Relaxed structures: Pm-3n V3Sb(110) on P4/mcc TaTe4(100)

4 cells of V3Sb(110) on 3 of TaTe4(100), with [1-10] along [001]; the film is strained by +0.3% and −0.9% in the plane and +0.4% along its normal. The learned potential PET-MAD placed the film on the substrate, for up to three pairs of terminations. DFT then relaxed up to 6 Å on each side of the interface, with the rest of the substrate held and the rest of the film rigid, and the same atoms of each slab alone.

The interface (32 Sb, 12 Ta, 48 Te and 96 V atoms), relaxed in r2SCAN+rVV10:
188
Lattice="0 6.8657 0 -19.655 0 0 0 0 38.4" pbc="T T F"
Te -13.731 0.004 6.677
Te -7.179 0.004 6.677
Te -0.628 0.004 6.677
Te -19.029 3.436 6.679
Te -12.477 3.436 6.679
Te -5.926 3.436 6.679
Te -17.57 0.003 7.789
Te -11.018 0.003 7.789
Te -4.467 0.003 7.789
Te -15.192 3.438 7.785
Te -8.64 3.438 7.785
Te -2.089 3.438 7.785
Ta -13.105 1.724 8.883
Ta -6.553 1.724 8.883
Ta -0.001 1.724 8.883
Ta -13.106 5.157 8.881
Ta -6.555 5.157 8.881
Ta -0.003 5.157 8.881
Te -15.257 0.005 9.758
Te -8.705 0.005 9.758
Te -2.153 0.005 9.758
Te -17.503 3.44 9.754
Te -10.952 3.44 9.754
Te -4.4 3.44 9.754
Te -18.631 0.003 10.982
Te -12.08 0.003 10.982
Te -5.528 0.003 10.982
Te -14.131 3.436 10.985
Te -7.579 3.436 10.985
Te -1.028 3.436 10.985
Te -14.116 0.086 12.969
Te -12.145 3.535 12.963
Te -7.718 0.098 13.21
Te -0.874 6.615 13.185
Te -18.614 3.216 13.347
Te -5.679 3.652 13.845
Te -8.895 3.671 14.099
Te -11.089 0.092 14.327
Te -17.495 6.763 14.409
Te -15.14 3.518 14.48
Te -1.981 3.237 14.983
Te -5.036 0.283 15.141
Ta -13.097 1.821 15.053
Ta -13.112 5.29 15.074
Ta -19.633 1.424 15.278
Ta -7.144 1.879 15.339
Ta -19.375 4.917 15.398
Ta -7.116 5.312 15.63
Te -11.093 3.563 15.932
Te -15.069 0.129 16.131
Te -1.872 6.584 16.184
Te -9.096 0.108 16.577
Te -16.994 4.199 16.918
Te -8.102 3.159 17.563
Te -18.149 1.329 17.904
Te -5.39 4.998 17.942
Te -13.008 1.884 17.968
Te -3.386 1.784 18.057
Te -0.643 4.562 18.099
V -15.023 5.328 18.32
Te -12.265 5.486 18.295
V -15.6 0.736 18.747
V -7.979 5.756 18.733
V -0.959 0.644 18.8
V -10.457 0.78 18.849
V -5.88 0.853 18.819
V -17.937 5.646 18.921
V -3.024 5.854 18.855
V -16.727 3.24 19.556
V -9.399 3.191 19.83
V -14.345 3.329 19.751
V -11.707 3.268 19.823
V -6.812 3.288 19.835
V -19.18 3.073 19.878
V -1.994 3.181 19.871
V -4.489 3.267 19.873
V -13.085 0.51 20.318
V -8.132 0.669 20.335
V -10.576 5.768 20.423
V -17.999 0.571 20.549
V -3.257 0.635 20.533
V -15.621 5.823 20.51
V -0.745 5.784 20.519
V -5.684 5.867 20.505
Sb -15.527 1.491 21.393
Sb -8.14 5.001 21.416
Sb -10.617 1.424 21.452
Sb -0.809 1.411 21.493
Sb -5.712 1.495 21.487
Sb -17.986 4.869 21.476
Sb -13.08 4.931 21.515
Sb -3.226 4.977 21.465
V -17.991 2.292 22.309
V -13.067 2.282 22.263
V -8.167 2.373 22.307
V -3.239 2.374 22.333
V -15.528 4.022 22.301
V -0.8 4.032 22.316
V -10.57 4.054 22.289
V -5.696 4.106 22.302
V -19.194 6.613 23.19
V -16.741 6.623 23.151
V -11.83 6.635 23.182
V -9.382 6.627 23.181
V -6.914 6.637 23.183
V -4.477 6.649 23.18
V -2.009 6.622 23.2
V -14.305 6.655 23.171
V -15.512 2.334 24.002
V -10.612 2.338 24.014
V -0.772 2.339 24.044
V -17.973 4.047 24.042
V -13.065 4.033 24.034
V -8.154 4.057 24.001
V -3.24 4.055 24.038
V -5.692 2.348 24.051
Sb -17.976 1.479 24.907
Sb -13.062 1.479 24.907
Sb -8.149 1.479 24.907
Sb -3.235 1.479 24.907
Sb -15.519 4.912 24.907
Sb -10.605 4.912 24.907
Sb -5.692 4.912 24.907
Sb -0.778 4.912 24.907
V -15.519 0.628 25.782
V -10.605 0.628 25.782
V -5.692 0.628 25.782
V -0.778 0.628 25.782
V -17.976 5.762 25.782
V -13.062 5.762 25.782
V -8.149 5.762 25.782
V -3.235 5.762 25.782
V -19.204 3.195 26.646
V -16.748 3.195 26.647
V -14.291 3.195 26.646
V -11.834 3.195 26.647
V -9.377 3.195 26.646
V -6.92 3.195 26.647
V -4.463 3.195 26.646
V -2.006 3.195 26.647
V -17.976 0.621 27.512
V -13.063 0.621 27.512
V -8.149 0.621 27.512
V -3.235 0.621 27.512
V -15.519 5.772 27.511
V -10.606 5.772 27.511
V -5.692 5.772 27.511
V -0.778 5.772 27.511
Sb -15.519 1.48 28.358
Sb -10.605 1.48 28.358
Sb -5.692 1.48 28.358
Sb -0.778 1.48 28.358
Sb -17.977 4.91 28.356
Sb -13.063 4.91 28.356
Sb -8.149 4.91 28.356
Sb -3.235 4.91 28.356
V -17.977 2.378 29.276
V -13.063 2.378 29.276
V -8.149 2.378 29.276
V -3.235 2.378 29.276
V -15.521 4.015 29.28
V -10.607 4.015 29.28
V -5.693 4.015 29.28
V -0.779 4.015 29.28
V -19.203 6.627 30.056
V -16.748 6.627 30.056
V -14.289 6.627 30.056
V -11.834 6.627 30.056
V -9.376 6.627 30.056
V -6.92 6.627 30.056
V -4.462 6.627 30.056
V -2.006 6.627 30.056
V -15.521 2.286 30.945
V -10.607 2.286 30.945
V -5.694 2.286 30.945
V -0.78 2.286 30.945
V -17.978 4.11 30.941
V -13.064 4.11 30.941
V -8.15 4.11 30.941
V -3.237 4.11 30.941
Sb -17.976 1.462 31.855
Sb -13.063 1.462 31.855
Sb -8.149 1.462 31.855
Sb -3.235 1.462 31.855
Sb -15.519 4.928 31.859
Sb -10.605 4.928 31.859
Sb -5.691 4.928 31.859
Sb -0.778 4.928 31.859

The strained slab of Pm-3n V3Sb(110) alone (32 Sb and 96 V atoms), relaxed in r2SCAN+rVV10:
128
Lattice="0 6.8657 0 -19.655 0 0 0 0 26.88" pbc="T T F"
V -15.986 4.799 6.67
V -16.133 0.875 7.249
V -17.982 5.596 7.215
V -5.576 0.746 7.317
V -0.899 0.708 7.336
V -10.293 0.93 7.349
V -7.984 5.548 7.343
V -3.252 5.609 7.306
V -19.356 3.189 8.128
V -14.545 3.289 8.079
V -11.775 3.111 8.167
V -16.873 3.163 8.211
V -9.368 3.21 8.191
V -6.958 3.176 8.169
V -4.502 3.208 8.162
V -2.096 3.166 8.174
V -8.166 0.585 8.734
V -3.269 0.583 8.66
V -12.949 0.886 8.685
V -5.723 5.811 8.661
V -0.911 5.806 8.654
V -18.039 0.605 8.761
V -15.706 5.839 8.787
V -10.449 5.863 8.783
Sb -13.095 5.054 9.616
Sb -15.525 1.458 9.825
Sb -18.074 4.945 9.843
Sb -5.703 1.442 9.854
Sb -0.834 1.446 9.87
Sb -10.561 1.479 9.912
Sb -8.131 4.941 9.9
Sb -3.29 4.961 9.863
V -13.054 2.355 10.607
V -18.034 2.353 10.692
V -8.124 2.357 10.702
V -3.272 2.366 10.698
V -5.7 4.032 10.706
V -0.845 4.046 10.691
V -15.553 4.074 10.661
V -10.663 4.1 10.656
V -16.786 6.641 11.537
V -14.317 6.625 11.539
V -11.869 6.632 11.528
V -19.247 6.642 11.584
V -9.4 6.628 11.567
V -4.497 6.64 11.584
V -2.046 6.633 11.579
V -6.939 6.657 11.586
V -13.099 4.106 12.297
V -15.563 2.368 12.377
V -10.634 2.385 12.409
V -5.728 2.374 12.396
V -0.821 2.378 12.403
V -18.013 4.049 12.392
V -3.269 4.043 12.403
V -8.187 4.053 12.426
Sb -18.012 1.495 13.279
Sb -13.099 1.495 13.279
Sb -8.185 1.495 13.279
Sb -3.271 1.495 13.279
Sb -15.556 4.928 13.278
Sb -10.642 4.928 13.278
Sb -5.728 4.928 13.278
Sb -0.814 4.928 13.278
V -15.556 0.644 14.153
V -10.642 0.644 14.153
V -5.728 0.644 14.153
V -0.815 0.644 14.153
V -18.013 5.778 14.154
V -13.099 5.778 14.154
V -8.185 5.778 14.154
V -3.271 5.778 14.154
V -19.241 3.211 15.017
V -16.784 3.211 15.018
V -14.327 3.211 15.017
V -11.87 3.211 15.018
V -9.413 3.211 15.017
V -6.957 3.211 15.018
V -4.5 3.211 15.017
V -2.043 3.211 15.018
V -18.013 0.637 15.884
V -13.099 0.637 15.884
V -8.185 0.637 15.884
V -3.272 0.637 15.884
V -15.556 5.788 15.883
V -10.642 5.788 15.883
V -5.728 5.788 15.883
V -0.815 5.788 15.883
Sb -15.556 1.496 16.729
Sb -10.642 1.496 16.729
Sb -5.728 1.496 16.729
Sb -0.814 1.496 16.729
Sb -18.013 4.926 16.727
Sb -13.099 4.926 16.727
Sb -8.186 4.926 16.727
Sb -3.272 4.926 16.727
V -18.013 2.394 17.648
V -13.099 2.394 17.648
V -8.186 2.394 17.648
V -3.272 2.394 17.648
V -15.557 4.031 17.651
V -10.643 4.031 17.651
V -5.73 4.031 17.651
V -0.816 4.031 17.651
V -19.239 6.643 18.427
V -16.784 6.643 18.427
V -14.326 6.643 18.427
V -11.871 6.643 18.427
V -9.412 6.643 18.427
V -6.957 6.643 18.427
V -4.498 6.643 18.427
V -2.043 6.643 18.427
V -15.557 2.302 19.316
V -10.644 2.302 19.316
V -5.73 2.302 19.316
V -0.816 2.302 19.316
V -18.014 4.126 19.312
V -13.101 4.126 19.312
V -8.187 4.126 19.312
V -3.273 4.126 19.312
Sb -18.013 1.478 20.226
Sb -13.099 1.478 20.226
Sb -8.185 1.478 20.226
Sb -3.272 1.478 20.226
Sb -15.555 4.944 20.231
Sb -10.642 4.944 20.231
Sb -5.728 4.944 20.231
Sb -0.814 4.944 20.231
